Relaxed point defects in InAlN2 (Pna21)

Each is one defect in a periodic cell, named by the atoms that it adds and removes. Nearby atoms may have rearranged, and its site needn't be the most stable one. Unless it was free, the lattice is the bulk crystal's, which may come from another functional.

One N vacancy (Al16In16N31, charge +3), loosely relaxed in r2SCAN:
63
Lattice="-5.7141 -6.6458 5.3598 5.7141 -6.6458 5.3598 -5.7141 6.6458 5.3598" pbc="T T T"
In -0.703 -1.108 2.765
N -0.33 -4.005 4.561
N -3.196 0.685 4.569
N -3.458 -2.349 4.847
In -5.209 -5.86 4.92
N -0.596 -0.975 4.874
In 0.523 -5.824 5.349
In -2.321 -4.124 5.338
In 3.353 -4.144 5.338
In -5.197 0.82 5.34
Al -5.276 -2.488 5.359
Al 0.457 -2.509 5.367
Al -2.458 -0.83 5.375
In -2.384 2.49 5.381
Al -5.263 4.15 5.361
N -2.517 -7.338 7.249
N 3.175 -7.325 7.248
N -5.371 -2.652 7.245
N 0.339 -2.641 7.236
N -2.549 -0.693 7.248
N -5.349 3.985 7.243
N 0.589 -5.678 7.527
N -2.235 -4.258 7.519
N 3.403 -4.284 7.521
N -5.106 0.98 7.511
N -2.271 2.344 7.533
N -7.964 2.358 7.533
In 2.291 -9.186 8.038
In -0.45 -7.506 8.032
Al -0.393 -4.147 8.049
In -0.573 -0.872 7.977
In -6.225 -0.761 8.033
Al -6.137 2.454 8.05
In -3.366 -9.157 8.056
Al 2.404 -5.805 8.063
In -3.383 -2.494 8.057
Al -3.297 0.836 8.05
Al -2.85 -5.828 8.179
Al -6.407 -3.803 8.173
N -0.359 -10.636 9.922
N -6.057 -4.02 9.941
N -0.332 -4.005 9.926
N -8.867 0.695 9.923
N -3.193 0.688 9.93
N -3.195 -5.948 9.957
N -3.45 -8.983 10.214
N -0.594 -7.629 10.205
N -9.161 -2.335 10.214
N -3.451 -2.341 10.217
N -6.307 -0.985 10.204
N -0.605 -0.999 10.21
Al -2.406 -7.504 10.738
In -5.196 -5.828 10.736
In -2.312 -4.1 10.737
Al -5.264 -2.472 10.723
Al -8.124 -0.838 10.719
Al -2.435 -0.824 10.718
N -2.503 -7.327 12.607
N -5.384 -2.663 12.588
N -5.122 -5.685 12.943
In -3.426 -9.088 13.403
Al -3.254 -5.805 13.38
Al -6.18 -4.15 13.382

One N vacancy (Al16In16N31, charge -3), relaxed in r2SCAN:
63
Lattice="-5.7141 -6.6458 5.3598 5.7141 -6.6458 5.3598 -5.7141 6.6458 5.3598" pbc="T T T"
N -2.168 2.351 2.185
In -0.501 -0.834 2.697
N -0.344 -3.98 4.564
N -3.177 0.694 4.585
N -3.464 -2.311 4.814
N -0.597 -0.976 4.885
In 0.515 -5.814 5.331
Al -5.281 -2.431 5.321
In -5.198 -5.819 5.356
In -2.351 -4.123 5.376
In 3.374 -4.136 5.372
Al 0.436 -2.486 5.387
Al -2.428 -0.831 5.389
In -5.199 0.804 5.378
In -2.325 2.521 5.366
Al -5.277 4.154 5.369
N -2.577 -7.351 7.239
N 3.24 -7.292 7.249
N -5.392 3.982 7.245
N 0.373 -2.64 7.263
N -2.565 -0.743 7.266
N -5.118 -5.684 7.53
N 0.696 -5.637 7.521
N -2.124 -4.423 7.505
N -7.985 2.348 7.519
N -5.134 0.966 7.557
N -2.275 2.316 7.554
In -6.257 -1.025 7.944
In -3.386 -9.167 8.034
In 2.34 -9.122 7.987
In -0.529 -7.413 7.958
Al -3.279 -5.804 8.03
In -3.598 -2.658 7.952
In -0.559 -0.853 8.036
Al 2.487 -5.79 8.063
Al -0.369 -4.175 8.05
Al -6.044 -4.104 8.085
Al -3.316 0.793 8.058
Al -6.169 2.465 8.051
N -3.209 -5.954 9.9
N -0.314 -4.011 9.934
N -8.917 0.696 9.928
N -3.179 0.691 9.936
N -0.34 -10.63 9.965
N -6.035 -3.99 9.961
N -0.625 -7.606 10.146
N -3.466 -8.985 10.208
N -9.174 -2.329 10.209
N -0.594 -0.985 10.219
N -3.446 -2.322 10.255
N -6.32 -0.945 10.278
Al -2.446 -7.461 10.71
In -2.343 -4.129 10.68
Al -5.274 -2.455 10.729
Al -8.142 -0.819 10.728
Al -2.416 -0.828 10.731
In -5.183 -5.811 10.757
N -2.645 -7.246 12.545
N -5.399 -2.639 12.614
N -5.166 -5.655 12.945
In -3.307 -9.11 13.382
Al -3.322 -5.78 13.415
Al -6.171 -4.141 13.428

One N vacancy (Al16In16N31, charge +1), loosely relaxed in r2SCAN:
63
Lattice="-5.7141 -6.6458 5.3598 5.7141 -6.6458 5.3598 -5.7141 6.6458 5.3598" pbc="T T T"
N -2.256 2.37 2.174
In -0.523 -0.846 2.672
N -0.339 -4 4.57
N -3.195 0.696 4.568
N -3.433 -2.337 4.836
N -0.595 -0.974 4.849
Al -5.25 -2.446 5.104
In -5.181 -5.841 5.34
In 0.515 -5.824 5.326
In 3.362 -4.141 5.348
In -2.326 -4.144 5.364
Al 0.438 -2.486 5.368
Al -2.414 -0.817 5.368
In -5.192 0.848 5.359
In -2.362 2.51 5.385
Al -5.28 4.16 5.371
N -2.531 -7.31 7.248
N 3.194 -7.312 7.249
N 0.339 -2.627 7.248
N -2.537 -0.687 7.248
N -5.365 3.998 7.255
N -5.12 -5.648 7.527
N 0.582 -5.639 7.516
N -2.31 -4.247 7.547
N -5.118 0.966 7.534
N -7.968 2.34 7.514
N -2.255 2.349 7.55
In 2.372 -9.154 7.984
In -3.372 -9.135 8.04
In -0.527 -7.434 7.986
Al 2.403 -5.804 8.047
Al -0.455 -4.128 8.047
In -3.529 -2.469 8.002
In -6.146 -0.913 8.009
In -0.551 -0.841 8.044
Al -6.152 2.477 8.049
Al -3.293 -5.791 8.06
Al -3.292 0.837 8.052
Al -6.23 -4.318 8.17
N -3.191 -5.965 9.939
N -0.338 -3.999 9.927
N -8.898 0.693 9.939
N -3.19 0.693 9.933
N -0.336 -10.659 9.954
N -6.056 -4.027 9.977
N -3.446 -8.984 10.219
N -0.59 -7.607 10.201
N -9.169 -2.338 10.218
N -3.464 -2.339 10.213
N -6.308 -0.991 10.214
N -0.598 -0.976 10.224
Al -2.415 -7.481 10.736
In -2.338 -4.132 10.687
Al -8.132 -0.831 10.721
Al -2.426 -0.829 10.721
In -5.175 -5.854 10.756
Al -5.277 -2.486 10.75
N -2.453 -7.348 12.624
N -5.373 -2.638 12.638
N -5.102 -5.693 12.922
In -3.391 -9.125 13.405
Al -3.255 -5.821 13.416
Al -6.141 -4.173 13.409

One N vacancy (Al16In16N31, charge -1), loosely relaxed in r2SCAN:
63
Lattice="-5.7141 -6.6458 5.3598 5.7141 -6.6458 5.3598 -5.7141 6.6458 5.3598" pbc="T T T"
N -2.288 2.338 2.154
In -0.402 -0.674 2.744
N -0.351 -4.031 4.586
N -3.199 0.668 4.576
N -3.478 -2.352 4.855
N -0.649 -1.052 4.981
In -2.374 -4.174 5.343
In 3.391 -4.146 5.323
Al -5.297 -2.502 5.347
In -2.335 2.489 5.342
In 0.517 -5.837 5.358
Al 0.415 -2.522 5.399
Al -2.451 -0.858 5.401
In -5.197 0.833 5.358
Al -5.285 4.192 5.375
In -5.144 -5.721 5.486
N -2.498 -7.348 7.223
N -5.394 -2.651 7.241
N 3.243 -7.327 7.258
N 0.336 -2.664 7.279
N -2.557 -0.686 7.279
N -5.408 4.025 7.252
N 0.598 -5.689 7.544
N -2.265 -4.323 7.542
N -5.129 0.995 7.536
N -7.98 2.346 7.53
N -2.275 2.346 7.512
In -3.414 -9.145 8.028
In 2.373 -9.127 8.032
In -0.5 -7.501 8.038
Al -6.22 -4.125 8.037
In -3.384 -2.513 8.033
In -6.248 -0.804 8.019
In -0.518 -0.802 8.026
Al -3.228 -5.861 8.054
Al 2.435 -5.835 8.052
Al -0.429 -4.173 8.067
Al -3.305 0.841 8.058
Al -6.165 2.507 8.06
N -0.372 -10.6 9.85
N -3.175 -5.952 9.923
N -6.037 -4.001 9.896
N -0.331 -3.993 9.938
N -8.876 0.657 9.865
N -3.202 0.684 9.937
N -3.474 -8.995 10.213
N -0.6 -7.615 10.218
N -9.162 -2.356 10.214
N -3.433 -2.328 10.204
N -6.301 -0.991 10.192
N -0.568 -0.938 10.193
In -5.221 -5.88 10.639
Al -2.43 -7.493 10.717
In -2.334 -4.133 10.72
Al -5.256 -2.482 10.705
Al -8.133 -0.838 10.694
Al -2.38 -0.818 10.734
N -2.529 -7.341 12.589
N -5.35 -2.636 12.576
N -5.121 -5.659 12.821
In -3.392 -9.142 13.398
Al -3.309 -5.81 13.373
Al -6.147 -4.155 13.359

One N vacancy (Al16In16N31, charge +2, atomic moments summing to 0.5 μB), loosely relaxed in r2SCAN:
63
Lattice="-5.7141 -6.6458 5.3598 5.7141 -6.6458 5.3598 -5.7141 6.6458 5.3598" pbc="T T T"
N -2.269 2.362 2.165
In -0.523 -0.863 2.673
N -0.337 -4.003 4.57
N -3.189 0.697 4.566
N -3.433 -2.344 4.843
N -0.596 -0.974 4.849
Al -5.25 -2.452 4.993
In -5.183 -5.845 5.338
In 0.529 -5.808 5.348
In 3.361 -4.139 5.342
In -5.185 0.851 5.346
In -2.324 -4.154 5.353
Al 0.437 -2.486 5.368
Al -2.416 -0.818 5.359
In -2.372 2.515 5.387
Al -5.281 4.161 5.366
N -2.532 -7.314 7.249
N 0.335 -2.629 7.248
N -2.54 -0.68 7.244
N -5.364 4.002 7.248
N 3.196 -7.317 7.251
N -5.119 -5.652 7.523
N 0.581 -5.648 7.526
N -2.296 -4.268 7.537
N -5.11 0.988 7.522
N -7.967 2.336 7.525
N -2.258 2.35 7.545
In 2.379 -9.156 7.975
In -3.375 -9.136 8.042
In -0.538 -7.43 7.983
Al 2.398 -5.814 8.049
Al -0.443 -4.134 8.049
In -0.528 -0.831 8.041
Al -3.294 -5.799 8.062
In -3.356 -2.469 8.066
In -6.229 -0.754 8.072
Al -3.292 0.847 8.056
Al -6.15 2.497 8.051
Al -6.282 -4.41 8.198
N -0.343 -10.673 9.942
N -3.19 -5.968 9.938
N -0.341 -3.999 9.926
N -8.902 0.688 9.934
N -3.192 0.69 9.932
N -6.055 -4.017 9.968
N -3.448 -8.987 10.219
N -0.587 -7.61 10.22
N -9.171 -2.34 10.214
N -3.46 -2.344 10.228
N -6.306 -0.985 10.225
N -0.599 -0.976 10.216
Al -2.421 -7.488 10.732
In -5.171 -5.859 10.749
In -2.327 -4.155 10.706
Al -5.277 -2.487 10.75
Al -8.147 -0.835 10.727
Al -2.417 -0.819 10.728
N -2.48 -7.346 12.62
N -5.373 -2.632 12.643
N -5.11 -5.683 12.908
In -3.396 -9.135 13.407
Al -3.278 -5.812 13.416
Al -6.151 -4.176 13.394

One N vacancy (Al16In16N31, charge -2, atomic moments summing to 0.6 μB), loosely relaxed in r2SCAN:
63
Lattice="-5.7141 -6.6458 5.3598 5.7141 -6.6458 5.3598 -5.7141 6.6458 5.3598" pbc="T T T"
N -2.171 2.365 2.198
In -0.5 -0.838 2.697
N -0.345 -3.987 4.566
N -3.188 0.691 4.586
N -3.481 -2.32 4.835
N -0.608 -0.982 4.881
In -5.191 -5.819 5.345
In 0.511 -5.829 5.309
Al -5.31 -2.401 5.284
In -2.348 -4.125 5.368
In 3.375 -4.133 5.376
Al 0.431 -2.488 5.384
Al -2.439 -0.835 5.396
In -5.201 0.82 5.371
In -2.335 2.514 5.375
Al -5.277 4.157 5.368
N -2.559 -7.341 7.219
N -5.379 3.987 7.246
N 3.234 -7.294 7.268
N 0.361 -2.635 7.26
N -2.569 -0.745 7.277
N -5.109 -5.683 7.522
N 0.676 -5.633 7.5
N -2.168 -4.38 7.51
N -7.98 2.35 7.527
N -5.125 0.975 7.553
N -2.27 2.32 7.558
In -6.205 -0.996 7.887
In -3.375 -9.155 8.035
In 2.338 -9.126 7.992
In -0.529 -7.407 7.956
Al -3.277 -5.806 8.032
Al -0.39 -4.165 8.042
In -3.575 -2.636 8.02
In -0.564 -0.851 8.042
Al 2.473 -5.787 8.065
Al -6.059 -4.167 8.117
Al -3.307 0.8 8.062
Al -6.164 2.472 8.052
N -3.214 -5.957 9.91
N -0.321 -4.005 9.927
N -8.91 0.697 9.926
N -3.175 0.691 9.942
N -0.338 -10.624 9.966
N -6.042 -4.01 9.976
N -0.635 -7.579 10.128
N -3.467 -8.986 10.213
N -9.173 -2.336 10.202
N -6.316 -0.976 10.199
N -0.591 -0.978 10.223
N -3.437 -2.325 10.288
Al -2.446 -7.465 10.711
In -2.339 -4.137 10.692
Al -5.27 -2.469 10.73
Al -8.135 -0.827 10.703
Al -2.41 -0.824 10.747
In -5.188 -5.83 10.761
N -2.593 -7.275 12.567
N -5.4 -2.631 12.615
N -5.151 -5.663 12.943
In -3.336 -9.117 13.382
Al -3.303 -5.79 13.415
Al -6.164 -4.143 13.427

One Al vacancy (Al15In16N32, charge -3), loosely relaxed in r2SCAN:
63
Lattice="-5.7141 -6.6458 5.3598 5.7141 -6.6458 5.3598 -5.7141 6.6458 5.3598" pbc="T T T"
N -2.277 2.338 2.187
In -0.548 -0.831 2.671
N -0.293 -4.023 4.563
N -3.178 0.677 4.555
N -3.192 -2.351 4.822
N -0.534 -0.953 4.848
In 0.531 -5.844 5.347
In -2.327 -4.144 5.346
In -5.193 0.755 5.34
In -2.378 2.5 5.346
In -5.2 -5.761 5.362
In 3.478 -4.083 5.357
Al 0.438 -2.49 5.365
Al -2.366 -0.837 5.355
Al -5.279 4.161 5.373
N -2.542 -7.33 7.244
N 3.176 -7.341 7.24
N -2.486 -0.652 7.247
N 0.326 -2.642 7.251
N -5.377 4.003 7.255
N -5.411 -2.655 7.445
N 0.597 -5.676 7.521
N -2.249 -4.32 7.54
N -5.11 0.979 7.529
N -7.969 2.334 7.515
N -2.298 2.356 7.498
N -5.137 -5.682 7.551
In -3.425 -2.496 7.919
Al 2.413 -5.821 8.034
In -6.232 -0.854 7.954
Al -6.148 2.474 8.045
In 2.283 -9.161 8.125
In -3.378 -9.141 8.052
In -0.524 -7.509 8.1
Al -3.305 -5.807 8.052
Al -6.159 -4.155 8.09
Al -0.433 -4.174 8.054
In -0.515 -0.811 8.067
Al -3.292 0.841 8.061
N -0.403 -10.817 9.828
N -3.257 -5.908 9.928
N -0.31 -3.995 9.929
N -8.905 0.677 9.927
N -3.193 0.694 9.939
N -6.1 -4.025 9.981
N -3.461 -8.969 10.224
N -0.734 -7.428 10.164
N -9.176 -2.33 10.201
N -3.445 -2.34 10.182
N -6.324 -0.968 10.207
N -0.593 -0.992 10.236
Al -2.453 -7.422 10.715
In -5.209 -5.806 10.721
In -2.327 -4.125 10.691
Al -5.281 -2.483 10.688
Al -8.133 -0.828 10.727
Al -2.429 -0.837 10.719
N -2.558 -7.322 12.609
N -5.387 -2.654 12.577
N -5.108 -5.683 12.867
In -3.375 -9.147 13.378
Al -3.296 -5.804 13.408
Al -6.169 -4.184 13.388

One Al vacancy (Al15In16N32, charge -2, atomic moments summing to 0.7 μB), loosely relaxed in r2SCAN:
63
Lattice="-5.7141 -6.6458 5.3598 5.7141 -6.6458 5.3598 -5.7141 6.6458 5.3598" pbc="T T T"
N -2.276 2.335 2.19
In -0.542 -0.824 2.669
N -0.301 -4.025 4.564
N -3.176 0.676 4.558
N -3.198 -2.342 4.812
N -0.528 -0.948 4.849
In -2.334 -4.141 5.344
In -2.356 2.501 5.342
In -5.195 -5.758 5.361
In 0.53 -5.831 5.353
In 3.435 -4.119 5.365
Al 0.429 -2.495 5.368
Al -2.363 -0.84 5.356
In -5.155 0.793 5.363
Al -5.278 4.16 5.375
N 3.182 -7.337 7.235
N -2.486 -0.653 7.245
N -2.543 -7.338 7.251
N 0.325 -2.645 7.254
N -5.381 4.005 7.255
N -5.125 -5.67 7.549
N 0.594 -5.679 7.535
N -2.253 -4.315 7.537
N -5.429 -2.618 7.462
N -5.11 0.981 7.53
N -7.969 2.329 7.516
N -2.291 2.356 7.495
In -3.421 -2.49 7.912
In -3.385 -9.152 8.049
In -0.518 -7.511 8.004
Al -3.296 -5.806 8.048
Al 2.416 -5.826 8.038
In -6.245 -0.821 8.017
Al -6.152 2.48 8.047
In 2.303 -9.16 8.112
Al -6.159 -4.151 8.074
Al -0.439 -4.172 8.055
In -0.512 -0.811 8.063
Al -3.286 0.84 8.058
N -0.437 -10.817 9.825
N -3.205 -5.934 9.928
N -0.314 -4.011 9.937
N -8.907 0.678 9.929
N -3.204 0.681 9.935
N -6.077 -4.03 9.967
N -0.771 -7.374 10.111
N -3.467 -8.994 10.225
N -9.174 -2.34 10.208
N -3.441 -2.345 10.177
N -6.326 -0.965 10.241
N -0.588 -0.988 10.231
In -5.188 -5.81 10.716
In -2.328 -4.118 10.702
Al -5.271 -2.486 10.682
Al -8.145 -0.829 10.731
Al -2.427 -0.842 10.716
Al -2.501 -7.466 10.751
N -2.555 -7.333 12.623
N -5.376 -2.659 12.575
N -5.106 -5.678 12.867
In -3.383 -9.159 13.391
Al -3.296 -5.804 13.41
Al -6.167 -4.181 13.379

One In vacancy (Al16In15N32, charge -3), relaxed in r2SCAN:
63
Lattice="-5.7141 -6.6458 5.3598 5.7141 -6.6458 5.3598 -5.7141 6.6458 5.3598" pbc="T T T"
N -2.262 2.34 2.173
In -0.48 -0.753 2.474
N -0.373 -3.99 4.587
N -3.193 0.676 4.568
N -0.604 -0.994 4.769
N -3.452 -2.33 4.875
In 0.494 -5.799 5.344
In -2.459 -4.224 5.339
In 3.505 -4.22 5.338
Al -5.288 4.168 5.349
Al -5.294 -2.505 5.357
Al 0.412 -2.469 5.363
Al -2.384 -0.84 5.361
In -5.188 0.813 5.369
In -2.357 2.511 5.356
N 3.155 -7.336 7.237
N -2.486 -0.665 7.248
N -5.354 3.984 7.242
N -2.518 -7.336 7.256
N -5.388 -2.614 7.257
N 0.319 -2.599 7.256
N 0.595 -5.653 7.527
N -2.256 -4.298 7.535
N -2.272 2.34 7.521
N -7.968 2.371 7.497
N -5.126 0.98 7.553
N -5.102 -5.639 7.817
In -0.52 -7.472 8.037
Al 2.421 -5.811 8.043
Al -0.435 -4.136 8.039
In -3.367 -2.486 8.003
Al -3.29 0.833 8.048
In -3.373 -9.153 8.066
In 2.34 -9.148 8.057
Al -3.302 -5.81 8.058
Al -6.137 -4.159 8.058
In -6.265 -0.815 8.073
Al -6.161 2.503 8.067
In -0.468 -0.728 8.175
N -0.366 -10.529 9.849
N -8.763 0.655 9.828
N -3.12 -5.96 9.949
N -0.303 -4.042 9.921
N -3.224 0.671 9.926
N -6.105 -3.958 9.952
N -3.45 -9.011 10.238
N -0.577 -7.596 10.217
N -9.172 -2.351 10.191
N -3.499 -2.365 10.182
N -0.704 -1.127 10.23
N -6.304 -0.979 10.245
In -5.195 -5.832 10.565
Al -2.404 -7.494 10.728
In -2.315 -4.118 10.689
Al -5.294 -2.485 10.734
Al -2.443 -0.863 10.706
Al -8.177 -0.806 10.711
N -2.516 -7.339 12.591
N -5.36 -2.621 12.602
N -5.106 -5.643 12.791
In -3.386 -9.147 13.363
Al -3.3 -5.802 13.4
Al -6.13 -4.155 13.412

One In vacancy (Al16In15N32, charge -2, atomic moments summing to 0.7 μB), loosely relaxed in r2SCAN:
63
Lattice="-5.7141 -6.6458 5.3598 5.7141 -6.6458 5.3598 -5.7141 6.6458 5.3598" pbc="T T T"
N -2.256 2.342 2.178
In -0.478 -0.751 2.489
N -0.35 -3.995 4.573
N -3.188 0.674 4.568
N -0.593 -0.999 4.785
N -3.434 -2.339 4.862
In 0.495 -5.806 5.343
Al -5.304 4.172 5.346
In -2.403 -4.197 5.352
In 3.437 -4.227 5.368
Al -5.238 -2.474 5.395
Al 0.426 -2.476 5.361
Al -2.377 -0.84 5.36
In -5.185 0.804 5.359
In -2.373 2.511 5.359
N 3.164 -7.329 7.23
N 0.336 -2.616 7.247
N -2.498 -0.67 7.242
N -5.365 3.989 7.237
N -2.528 -7.328 7.256
N -5.376 -2.626 7.266
N 0.599 -5.656 7.525
N -2.25 -4.295 7.538
N -5.124 0.974 7.54
N -2.268 2.345 7.537
N -7.971 2.368 7.499
N -5.103 -5.635 7.815
In -3.388 -9.144 8.048
In 2.355 -9.14 8.039
In -0.53 -7.453 8.022
Al 2.424 -5.813 8.044
Al -0.428 -4.138 8.044
In -3.354 -2.487 8.032
Al -3.292 0.827 8.044
Al -3.308 -5.801 8.061
Al -6.135 -4.164 8.078
In -6.254 -0.817 8.07
In -0.48 -0.76 8.147
Al -6.159 2.498 8.053
N -0.391 -10.481 9.831
N -8.781 0.694 9.839
N -0.306 -4.054 9.927
N -3.218 0.668 9.924
N -3.118 -5.964 9.955
N -6.117 -3.958 9.97
N -3.431 -9.022 10.226
N -0.581 -7.64 10.206
N -3.517 -2.363 10.204
N -9.184 -2.343 10.203
N -0.713 -1.132 10.192
N -6.329 -0.97 10.242
In -5.193 -5.832 10.56
Al -2.406 -7.497 10.732
In -2.318 -4.115 10.688
Al -5.312 -2.48 10.743
Al -2.435 -0.87 10.701
Al -8.196 -0.803 10.721
N -2.511 -7.339 12.599
N -5.368 -2.615 12.618
N -5.105 -5.66 12.805
Al -6.127 -4.174 13.348
In -3.385 -9.144 13.378
Al -3.301 -5.797 13.384

One interstitial N atom (Al16In16N33, charge +1, atomic moments summing to 1.4 μB), loosely relaxed in r2SCAN:
65
Lattice="-5.7141 -6.6458 5.3598 5.7141 -6.6458 5.3598 -5.7141 6.6458 5.3598" pbc="T T T"
N -2.235 2.321 2.167
In -0.507 -0.895 2.699
N -0.316 -4.04 4.57
N -3.139 0.667 4.574
N -3.481 -2.308 4.786
N -0.578 -1.025 4.874
In -2.383 -4.116 5.011
Al -5.295 -2.492 5.345
In -5.188 -5.848 5.356
In 0.556 -5.848 5.359
In 3.399 -4.171 5.354
Al 0.459 -2.524 5.381
Al -2.398 -0.859 5.357
In -5.13 0.754 5.381
In -2.312 2.488 5.351
Al -5.223 4.148 5.392
N -2.524 -7.374 7.243
N 3.255 -7.369 7.232
N -2.84 -4.149 7.193
N -5.456 -2.618 7.232
N -2.491 -0.687 7.24
N 0.393 -2.676 7.266
N -5.336 3.977 7.261
N 0.731 -5.751 7.536
N -5.159 -5.73 7.543
N -5.086 0.947 7.544
N -7.961 2.327 7.543
N -2.236 2.324 7.527
N -1.833 -4.675 7.791
In -3.346 -9.2 8.043
In 2.315 -9.133 7.956
In -0.515 -7.468 8.027
Al -6.142 -4.179 8.045
In -0.496 -0.867 8.039
In -6.281 -0.794 8.042
Al -6.109 2.461 8.028
Al -3.397 -5.978 8.088
Al 2.521 -5.863 8.051
In -3.556 -2.29 8.084
Al -3.258 0.836 8.052
Al -0.074 -4.214 8.16
N -0.319 -10.676 9.928
N -3.217 -5.984 9.94
N -6.03 -4.021 9.921
N -8.917 0.636 9.893
N -3.162 0.654 9.925
N -0.233 -4.046 9.997
N -3.439 -9.023 10.213
N -0.601 -7.625 10.195
N -9.128 -2.363 10.204
N -3.429 -2.375 10.219
N -6.293 -0.983 10.217
N -0.564 -1.017 10.209
Al -2.419 -7.506 10.715
In -5.216 -5.844 10.719
In -2.283 -4.182 10.686
Al -5.282 -2.508 10.729
Al -8.121 -0.854 10.723
Al -2.376 -0.856 10.722
N -2.528 -7.337 12.584
N -5.392 -2.653 12.598
N -5.127 -5.696 12.883
In -3.3 -9.153 13.391
Al -3.313 -5.841 13.37
Al -6.136 -4.181 13.407

One interstitial N atom (Al16In16N33, charge +3), loosely relaxed in r2SCAN:
65
Lattice="-5.7141 -6.6458 5.3598 5.7141 -6.6458 5.3598 -5.7141 6.6458 5.3598" pbc="T T T"
In -0.442 -0.858 2.563
N -3.21 0.823 4.465
N -0.335 -4.003 4.558
N -0.47 -0.954 4.735
Al -2.203 -0.549 5.017
In 0.529 -5.844 5.326
In 3.402 -4.165 5.312
Al 0.461 -2.491 5.338
In -5.16 0.816 5.342
In -2.342 2.581 5.35
Al -5.253 4.134 5.338
In -5.177 -5.818 5.361
In -2.257 -4.235 5.421
Al -5.38 -2.496 5.486
N -3.321 -2.063 5.486
N -3.09 -1.649 6.777
N -2.425 -0.522 6.936
N -2.518 -7.399 7.236
N 0.291 -2.645 7.216
N -5.358 3.956 7.21
N 3.218 -7.329 7.258
N -5.524 -2.705 7.317
N -5.109 -5.667 7.533
N 0.566 -5.688 7.482
N 3.396 -4.33 7.457
N -5.105 0.942 7.521
N -7.959 2.305 7.549
N -2.238 2.329 7.521
In 2.352 -9.204 7.61
N -2.266 -4.406 7.564
In -3.374 -9.173 8.037
In -0.534 -7.459 8.05
Al -3.287 -5.923 8.042
Al 2.37 -5.792 7.965
Al -6.27 -4.241 8.048
Al -0.438 -4.183 8.034
In -6.265 -0.832 8.05
Al -6.131 2.471 8.045
In -0.399 -0.846 8.074
Al -3.319 0.921 8.062
In -3.684 -3.018 8.341
N -0.267 -10.637 9.932
N -3.164 -6.002 9.921
N -6.044 -4.021 9.921
N -0.298 -4.025 9.903
N -3.175 0.642 9.888
N -8.906 0.701 9.943
N -3.426 -9.024 10.207
N -0.559 -7.627 10.23
N -9.17 -2.319 10.154
N -6.314 -0.975 10.211
N -0.589 -0.988 10.207
N -3.454 -2.412 10.37
Al -2.407 -7.514 10.737
In -5.131 -5.805 10.709
In -2.223 -4.269 10.723
Al -8.138 -0.844 10.717
Al -2.4 -0.845 10.703
Al -5.352 -2.487 10.757
N -2.533 -7.335 12.608
N -5.421 -2.637 12.633
N -5.121 -5.676 12.886
In -3.38 -9.172 13.343
Al -3.294 -5.835 13.424
Al -6.138 -4.169 13.422

One interstitial N atom (Al16In16N33, charge -1), loosely relaxed in r2SCAN:
65
Lattice="-5.7141 -6.6458 5.3598 5.7141 -6.6458 5.3598 -5.7141 6.6458 5.3598" pbc="T T T"
N -2.223 2.318 2.169
In -0.451 -0.839 2.656
N -0.29 -4.03 4.477
N -3.133 0.657 4.561
N -3.44 -2.36 4.813
N -0.565 -1.018 4.832
In -2.326 -4.176 5.157
In -5.164 -5.862 5.323
Al -5.273 -2.506 5.332
Al 0.45 -2.537 5.341
Al -2.386 -0.863 5.341
In -5.142 0.753 5.331
In -2.316 2.484 5.337
Al -5.245 4.113 5.341
In 0.533 -5.817 5.369
In 3.413 -4.184 5.359
N -1.945 -4.829 7.111
N -2.566 -7.447 7.247
N 0.336 -2.69 7.218
N -5.45 -2.604 7.212
N -2.497 -0.625 7.205
N -5.362 3.985 7.214
N 3.273 -7.343 7.257
N -5.08 -5.662 7.498
N 0.7 -5.718 7.539
N -5.105 0.939 7.507
N -2.248 2.33 7.515
In 2.353 -9.162 7.938
In -3.382 -9.209 8.045
In -0.547 -7.45 7.99
Al -3.248 -5.824 8.026
Al -6.113 -4.159 8.031
Al -0.423 -4.212 8.042
In -0.525 -0.882 8.006
In -6.302 -0.798 8.041
Al -3.279 0.851 8.035
Al -6.14 2.461 7.966
Al 2.489 -5.844 8.052
In -3.544 -2.242 8.1
N -2.436 -3.921 8.237
N -8.918 0.617 9.837
N -0.313 -10.689 9.915
N -3.201 -6.074 9.915
N -0.216 -4.084 9.94
N -6.024 -4.009 9.916
N -3.173 0.67 9.915
N -3.433 -9.062 10.218
N -0.588 -7.656 10.17
N -9.142 -2.374 10.173
N -6.319 -0.972 10.22
N -0.58 -1.021 10.186
N -3.491 -2.279 10.302
In -2.323 -4.155 10.515
Al -2.41 -7.543 10.703
In -5.172 -5.847 10.685
Al -8.149 -0.86 10.723
Al -2.395 -0.834 10.741
Al -5.292 -2.484 10.75
N -2.545 -7.374 12.573
N -5.392 -2.652 12.621
N -2.26 -4.336 12.81
N -5.139 -5.697 12.858
Al -3.312 -5.842 13.33
In -3.381 -9.195 13.364
Al -6.145 -4.183 13.394
